Relaxed structures: Fm-3m NaBr(100) on C2/m SrBi2O4(100)

3 cells of NaBr(100) on 2 of SrBi2O4(100), with [011] along [010]; the film is strained by +4.1% and −3.4% in the plane and +0.0% along its normal. The learned potential PET-MAD placed the film on the substrate, for up to three pairs of terminations. DFT then relaxed up to 6 Å on each side of the interface, with the rest of the substrate held and the rest of the film rigid, and the same atoms of each slab alone.

The interface (16 Bi, 21 Br, 21 Na, 32 O and 8 Sr atoms), relaxed in r2SCAN+rVV10:
98
Lattice="4.3374 0 0 0 12.0713 0 0 0 50.4" pbc="T T F"
Bi 2.169 3.102 6.639
Bi 2.169 9.137 6.639
O 0.003 3.734 6.937
O 0.003 9.77 6.937
O 2.171 5.21 6.983
O 2.171 11.246 6.983
Bi 4.337 5.894 7.064
Bi 4.337 11.93 7.064
O 2.171 2.382 8.534
O 2.171 8.418 8.534
O 0.001 5.843 9.078
O 0.001 11.879 9.078
Sr 0.001 3.428 9.697
Sr 0.001 9.464 9.697
Sr 2.17 0.557 10.219
Sr 2.17 6.593 10.219
O 2.169 4.189 10.847
O 2.169 10.224 10.847
O 0 1.597 11.387
O 0 7.633 11.387
Bi 2.169 4.112 12.862
Bi 2.169 10.148 12.862
O 2.169 0.244 13.015
O 0 4.797 13.008
O 2.169 6.28 13.015
O 0 10.832 13.008
Bi 0 0.891 13.301
Bi 0 6.927 13.301
Bi 0 3.786 16.19
Bi 0 9.822 16.19
O 2.169 4.433 16.476
O 0 5.916 16.483
O 2.169 10.468 16.476
O 0 11.951 16.483
Bi 2.169 0.565 16.629
Bi 2.169 6.6 16.629
O 0 3.08 18.104
O 0 9.115 18.104
O 2.168 0.501 18.641
O 2.168 6.505 18.637
Sr 2.168 4.105 19.256
Sr 2.168 10.152 19.253
Sr 4.337 1.236 19.796
Sr 4.337 7.284 19.791
O 4.336 10.889 20.38
O 4.336 4.896 20.485
O 2.167 8.282 20.939
O 2.168 2.312 20.983
Bi 4.336 10.832 22.393
O 4.336 0.923 22.49
Bi 4.336 4.882 22.51
O 4.335 7.04 22.481
O 2.167 11.499 22.471
Bi 2.167 1.527 22.845
Bi 2.167 7.706 22.882
O 2.167 5.548 23.031
Na 2.163 5.353 25.663
Br 4.33 3.336 25.976
Br 4.332 7.408 26.001
Br 4.329 11.435 26.027
Na 2.16 1.37 26.227
Na 2.162 9.421 26.156
Na 4.329 3.408 28.947
Br 2.16 5.369 28.913
Na 4.329 7.343 28.945
Br 2.16 1.354 29.04
Br 2.16 9.396 29.013
Na 4.328 11.403 28.995
Na 2.159 1.349 31.925
Br 4.328 3.36 31.925
Na 2.159 5.372 31.925
Br 4.328 7.384 31.925
Na 2.159 9.396 31.925
Br 4.328 11.408 31.925
Br 2.159 1.349 34.87
Na 4.328 3.36 34.87
Br 2.159 5.372 34.87
Na 4.328 7.384 34.87
Br 2.159 9.396 34.87
Na 4.328 11.408 34.87
Na 2.159 1.349 37.815
Br 4.328 3.36 37.815
Na 2.159 5.372 37.815
Br 4.328 7.384 37.815
Na 2.159 9.396 37.815
Br 4.328 11.408 37.815
Br 2.16 1.345 40.742
Br 2.16 5.369 40.742
Br 2.16 9.393 40.742
Na 0.001 3.363 40.782
Na 0.001 7.387 40.782
Na 0.001 11.411 40.782
Na 2.162 1.347 43.636
Na 2.162 5.37 43.636
Na 2.162 9.394 43.636
Br 4.33 3.356 43.766
Br 4.33 7.38 43.766
Br 4.33 11.404 43.766

The strained slab of Fm-3m NaBr(100) alone (21 Br and 21 Na atoms), relaxed in r2SCAN+rVV10:
42
Lattice="4.3374 0 0 0 12.0713 0 0 0 32" pbc="T T F"
Br 4.332 3.358 7.109
Br 4.328 7.383 7.107
Br 4.324 11.404 7.109
Na 2.159 1.352 7.236
Na 2.162 5.374 7.242
Na 2.165 9.397 7.232
Br 2.158 1.335 10.126
Na 4.326 3.349 10.081
Br 2.161 5.363 10.125
Na 4.324 7.375 10.082
Br 2.155 9.382 10.123
Na 4.325 11.388 10.082
Na 2.157 1.342 13.052
Br 4.326 3.354 13.052
Na 2.157 5.366 13.052
Br 4.326 7.378 13.052
Na 2.157 9.39 13.052
Br 4.326 11.402 13.052
Br 2.157 1.342 15.997
Na 4.326 3.354 15.997
Br 2.157 5.366 15.997
Na 4.326 7.378 15.997
Br 2.157 9.39 15.997
Na 4.326 11.402 15.997
Na 2.157 1.342 18.942
Br 4.326 3.354 18.942
Na 2.157 5.366 18.942
Br 4.326 7.378 18.942
Na 2.157 9.39 18.942
Br 4.326 11.402 18.942
Br 2.158 1.339 21.869
Na 4.336 3.357 21.909
Br 2.158 5.363 21.869
Na 4.336 7.381 21.909
Br 2.158 9.387 21.869
Na 4.336 11.405 21.909
Na 2.16 1.34 24.763
Na 2.16 5.364 24.763
Na 2.16 9.388 24.763
Br 4.328 3.35 24.893
Br 4.328 7.374 24.893
Br 4.328 11.397 24.893
